Relaxed surfaces of Ag2CdSiO4 (I-4)

Miller indices refer to the conventional cell with roughly a = 5.9 Å, c = 6.4 Å. A slab's termination, or an adsorbate's site, needn't be the most stable one. Unless it was free, the lattice is the bulk crystal's, which may come from another functional.

A (112) slab (14 Ag, 7 Cd, 28 O and 7 Si atoms), relaxed in r2SCAN with the first 21 atoms held:
56
Lattice="5.2125 0 0 0 8.2303 0 0 0 31.9308" pbc="T T F"
O 3.541 2.158 12.989
Ag 2.57 0 13.061
Si 5.176 2.058 13.061
Cd 2.57 4.115 13.061
Ag 5.176 6.173 13.061
O 0.436 1.958 14.628
O 3.715 4.838 14.777
O 3.873 7.507 14.9
O 1.578 6.273 15.515
Cd 0.606 0 15.587
Ag 3.213 2.058 15.587
Ag 0.606 4.115 15.587
Si 3.213 6.173 15.587
O 3.685 6.073 17.153
O 1.751 0.723 17.303
O 1.909 3.392 17.426
O 4.826 2.158 18.041
Ag 3.855 0 18.112
Si 1.249 2.058 18.112
Cd 3.855 4.115 18.112
Ag 1.249 6.173 18.112
O 4.919 0.739 7.538
O 2.687 2.19 7.502
O 4.949 3.534 7.644
Ag 3.911 7.156 7.947
Si 4.217 2.147 8.041
Cd 1.74 4.002 8.021
Ag 1.603 0.482 8.576
O 2.543 5.77 8.894
O 4.185 2.083 9.724
Ag 4.848 4.25 10.234
Si 2.206 6.315 10.428
O 2.639 7.904 10.445
Cd 4.816 0.048 10.509
Ag 2.163 2.34 10.726
O 0.601 6.244 10.748
O 3.09 5.527 11.534
O 0.684 3.32 12.305
O 0.452 0.635 12.398
O 1.694 1.945 19.669
O 5.093 5.116 19.703
O 5.145 7.724 20.283
Cd 2.136 0.088 20.538
Ag 1.696 4.164 20.647
O 2.889 6.324 20.607
Ag 4.616 1.812 20.656
Si 4.515 6.274 20.723
O 3.173 2.993 21.829
O 4.961 5.914 22.29
O 2.627 0.569 22.847
Ag 1.39 7.08 22.938
Si 2.441 2.217 23.105
O 0.864 2.543 23.119
Cd 4.57 4.078 23.292
Ag 4.799 0.775 23.593
O 3.297 2.708 24.389
